Relaxed structures: amorphous Ni60Ti33Al7

A learned potential made each cell by melting and quenching, and DFT then relaxed it at 0 K.

A cell of the glass, with its volume free (Al6Ni58Ti32), relaxed in r2SCAN:
96
Lattice="10.6592 0 0 0 10.6592 0 0 0 10.6592" pbc="T T T"
Ni 6.169 6.438 0.039
Ti 9.307 0.508 0.137
Ni 7.661 8.614 0.269
Ti 5.235 8.784 0.331
Ni 0.95 3.44 0.358
Ni 4.87 0.553 0.502
Ni 9.887 7.774 0.516
Ti 7.077 2.257 0.943
Ni 4.777 2.975 0.87
Ni 3.839 6.667 0.918
Ni 1.52 6.999 1.259
Ti 10.487 5.36 1.358
Ti 0.882 9.405 1.376
Ni 7.94 4.808 1.45
Ni 3.3 9.442 1.52
Ni 6.978 10.519 1.549
Ti 2.689 4.648 1.643
Ti 2.778 1.355 1.831
Ti 5.571 4.897 1.792
Ni 0.227 0.915 2.094
Ni 9.608 3.01 2.052
Ti 7.983 7.233 2.138
Ni 9.127 9.565 2.08
Ni 5.485 7.638 2.393
Ni 5.613 1.744 2.833
Ni 1.215 3.215 2.831
Ni 10.444 7.595 2.971
Ti 8.698 1.139 3.158
Ni 3.716 3.152 3.166
Ti 2.893 7.748 3.195
Ti 4.868 10.162 3.227
Ni 7.594 3.419 3.401
Ni 9.15 5.443 3.498
Ni 1.281 5.785 3.546
Ni 2.065 10.184 3.526
Ni 4.149 5.611 3.666
Ni 6.691 5.761 3.707
Ni 7.175 9.432 3.681
Ni 0.496 1.422 4.289
Ti 10.179 9.618 4.321
Ti 10.094 3.582 4.585
Ni 8.424 7.553 4.551
Ti 5.523 3.498 4.677
Ti 5.536 7.623 4.726
Al 6.748 0.908 4.82
Ti 3.146 1.363 4.888
Ti 2.427 4.229 5.048
Ni 1.344 8.262 5.033
Ni 3.614 9.322 5.275
Ti 10.457 6.55 5.492
Ni 3.085 6.802 5.538
Ni 7.95 2.813 5.737
Ti 7.739 5.174 5.724
Ni 1.389 10.487 5.84
Ni 8.21 9.836 5.908
Ti 9.657 1.214 6.189
Ni 5.119 1.681 6.283
Ni 1.367 2.268 6.39
Al 4.799 5.385 6.551
Al 7.45 7.705 6.721
Ti 5.632 10.003 6.735
Ni 0.075 4.337 6.802
Ni 3.623 3.295 7.042
Ni 4.818 7.749 7.007
Ni 10.453 8.784 7.009
Ni 7.214 1.087 7.257
Ni 3.233 0.682 7.445
Ni 6.175 3.548 7.393
Ti 2.061 5.821 7.403
Ti 2.367 8.787 7.445
Ni 9.326 6.32 7.653
Al 0.878 0.476 8.036
Ti 8.541 3.903 8.017
Ni 6.683 5.831 8.135
Ni 9.113 0.121 8.285
Ni 10.206 2.329 8.638
Ti 1.764 3.241 8.591
Ti 5.125 1.741 8.838
Ni 4.518 9.573 8.78
Ni 6.439 8.107 8.867
Ti 8.831 8.589 8.869
Al 4.18 7.006 9.102
Ni 10.644 4.856 9.212
Ni 7.788 1.925 9.308
Ti 0.54 7.14 9.296
Ti 4.442 4.428 9.405
Al 6.82 10.446 9.529
Ni 0.346 9.515 9.586
Ti 2.767 10.59 9.931
Ni 6.715 4.032 9.952
Ni 2.265 5.47 9.988
Ti 8.423 6 9.99
Ni 2.525 8.256 10.132
Ni 3.132 2.311 10.166
Ni 0.916 1.183 10.459
Ni 9.142 3.521 10.465

A cell of the glass, with its volume free (Al6Ni60Ti33), relaxed in r2SCAN:
99
Lattice="10.773 0 0 0 10.773 0 0 0 10.773" pbc="T T T"
Ti 7.464 10.045 -0.001
Ni 0.7 4.617 0.191
Ni 5.431 5.272 0.236
Ni 7.703 1.913 0.336
Ni 9.725 0.209 0.386
Ni 8.063 4.505 0.727
Ti 0.624 9.228 1.002
Ni 5.611 0.783 1.13
Ni 9.005 8.371 1.067
Ni 1.756 2.557 1.218
Ti 3.318 4.455 1.175
Ti 4.194 7.285 1.154
Ni 1.693 6.74 1.362
Ti 9.756 2.894 1.577
Ti 10.099 5.967 1.696
Ni 6.054 8.986 1.741
Ti 6.128 3.383 1.817
Ti 7.089 6.63 1.756
Al 3.746 9.915 1.825
Ni 1.514 0.357 2.194
Ti 3.733 1.713 2.535
Ni 1.287 4.48 2.576
Ni 9.762 10.361 2.639
Ti 7.716 0.932 2.656
Ni 5.208 5.58 2.731
Ni 2.102 8.558 2.926
Ni 7.921 4.711 3.056
Ni 3.01 6.263 3.213
Ti 7.772 8.952 3.46
Ni 5.588 10.515 3.507
Ni 1.555 2.428 3.605
Ni 10.001 1.678 3.733
Ni 3.766 3.846 3.684
Ni 0.738 6.409 3.667
Ni 9.021 6.673 3.721
Al 10.511 8.462 3.778
Ti 4.8 8.2 3.929
Ti 10.096 4.168 4.144
Ni 3.231 10.474 4.19
Ni 7.739 2.67 4.255
Ni 5.315 1.953 4.447
Ni 6.749 6.752 4.393
Ti 0.831 0.001 4.642
Ti 6.013 4.354 4.69
Ni 9.212 10.136 5.069
Ni 7.09 0.503 5.167
Ti 1.992 4.729 5.193
Ni 4.214 6.104 5.221
Ti 2.13 7.854 5.259
Ti 3.07 1.948 5.483
Ni 8.217 5.065 5.465
Ni 6.561 8.923 5.661
Ni 0.717 2.225 5.805
Ti 9.155 1.705 6.014
Ni 0.29 6.41 6.033
Ti 8.784 7.588 6.006
Ti 4.791 10.577 6.218
Ni 4.27 3.89 6.297
Ni 0.109 8.827 6.304
Ni 10.305 4.217 6.443
Ni 2.296 10.1 6.441
Ti 5.996 6.773 6.722
Ni 4.064 8.289 6.707
Ti 6.296 2.196 6.761
Ni 6.482 4.487 7.144
Al 7.946 10.226 7.243
Ni 10.504 0.119 7.313
Ni 2.101 3.606 7.311
Ni 2.796 6.094 7.37
Ni 8.427 3.29 7.58
Ni 8.535 5.595 7.741
Al 1.891 1.181 7.925
Ni 4.098 2.081 8.118
Ni 10.728 2.56 8.052
Ni 10.169 7.251 8.06
Ti 1.682 8.204 8.154
Ni 5.886 9.357 8.208
Ni 7.754 7.958 8.251
Ti 0.403 5.077 8.502
Ni 3.529 10.106 8.545
Ti 4.266 4.515 8.665
Ti 8.84 1.334 9.013
Ni 6.451 5.976 8.972
Ti 4.513 7.586 9.074
Ti 9.718 9.183 9.232
Ti 5.766 0.839 9.25
Ti 6.904 3.617 9.523
Ni 1.059 10.307 9.536
Ni 2.377 3.244 9.689
Ni 9.469 3.64 9.844
Al 2.407 6.132 9.944
Ti 8.707 6.363 10.014
Al 0.462 1.817 10.227
Ni 0.206 7.224 10.35
Ti 3.085 0.814 10.514
Ni 6.554 7.797 10.487
Ni 2.622 8.603 10.483
Ni 4.889 9.634 10.459
Ni 4.692 2.768 10.612

A cell of the glass, with its volume free (Al6Ni60Ti33), relaxed in r2SCAN:
99
Lattice="10.7623 0 0 0 10.7623 0 0 0 10.7623" pbc="T T T"
Ti 5.234 6.617 0.147
Ti 2.3 10.006 0.328
Ti 9.504 1.254 0.367
Ni 9.6 7.555 0.368
Ti 8.383 5.444 0.456
Ni 1.137 1.48 0.71
Ni 10.277 3.667 0.713
Ti 6.794 0.983 1.022
Al 0.462 5.865 1.244
Ti 5.816 3.772 1.301
Ni 7.159 7.831 1.253
Ti 4.055 1.492 1.382
Ti 2.154 3.552 1.375
Ti 4.84 9.262 1.385
Ni 9.031 9.686 1.704
Ni 3.991 5.193 1.875
Ti 2.687 7.3 1.872
Ni 0.498 8.358 1.947
Ti 8.308 3.26 2.323
Ni 6.764 9.989 2.547
Ti 0.305 10.731 2.522
Ni 5.139 7.185 2.686
Ni 8.612 1.012 2.849
Ni 10.727 2.545 2.842
Ni 9.722 5.037 2.817
Ti 7.04 5.764 2.808
Al 9.185 7.557 2.815
Ni 2.573 9.456 2.864
Ni 2.292 1.229 3.01
Ni 6.096 1.817 3.183
Ni 3.788 3.208 3.318
Ni 1.474 4.642 3.323
Ni 4.513 0.004 3.365
Ni 7.127 8.085 3.848
Ni 8.915 9.835 4.095
Ti 3.615 5.638 4.185
Ti 0.424 6.535 4.335
Ti 6.018 3.821 4.374
Ni 0.468 9.02 4.388
Ti 4.549 8.616 4.519
Ni 10.6 0.81 4.681
Ni 8.651 6.043 4.728
Ti 6.702 0.062 4.768
Ti 1.596 2.67 4.866
Ni 2.447 7.757 4.906
Al 8.663 2.219 5.005
Ni 10.337 4.031 5.014
Ni 2.369 10.627 5.038
Al 4.188 1.618 5.067
Ti 6.224 6.456 5.38
Ti 9.138 8.244 5.73
Ni 3.918 3.872 5.844
Ni 1.746 5.323 5.973
Ni 6.497 2.165 6.147
Ni 7.939 4.311 6.138
Ni 6.674 8.847 6.101
Ni 4.534 10.289 6.155
Ni 8.557 0.069 6.376
Ni 3.964 6.321 6.477
Ni 0.751 7.808 6.589
Ti 0.608 10.269 6.614
Ni 10.094 5.912 6.784
Ni 10.393 1.81 6.87
Ni 2.251 1.744 6.997
Ni 7.766 6.714 7.143
Ni 3.004 8.512 7.083
Ti 5.816 4.542 7.41
Ni 4.557 1.892 7.47
Ti 0.443 3.916 7.453
Ti 6.213 10.737 7.72
Ti 8.14 2.229 7.858
Ti 5.345 7.785 7.924
Ni 7.999 9.019 8.012
Al 3.15 3.777 8.134
Ti 3.349 10.498 8.296
Ti 1.886 6.517 8.368
Al 8.541 4.902 8.489
Ni 9.573 0.083 8.61
Ti 9.986 7.767 8.612
Ni 1.305 9.25 8.716
Ni 4.189 5.826 8.883
Ti 0.907 1.135 9.056
Ni 9.953 2.935 9.253
Ti 5.527 2.342 9.544
Ni 7.535 7.043 9.527
Ni 7.397 0.669 9.568
Ni 10.597 5.488 9.638
Ni 6.366 4.8 9.685
Ni 3.088 1.796 9.82
Ni 1.444 3.639 9.782
Ni 3.466 8.188 9.811
Ni 6.004 8.937 9.874
Ni 4.765 0.044 10.231
Ti 8.274 9.368 10.348
Ni 7.859 3.046 10.499
Ni 4.021 3.986 10.474
Ni 1.117 7.685 10.478
Ni 2.535 5.796 10.704
Ni 10.717 9.888 10.661
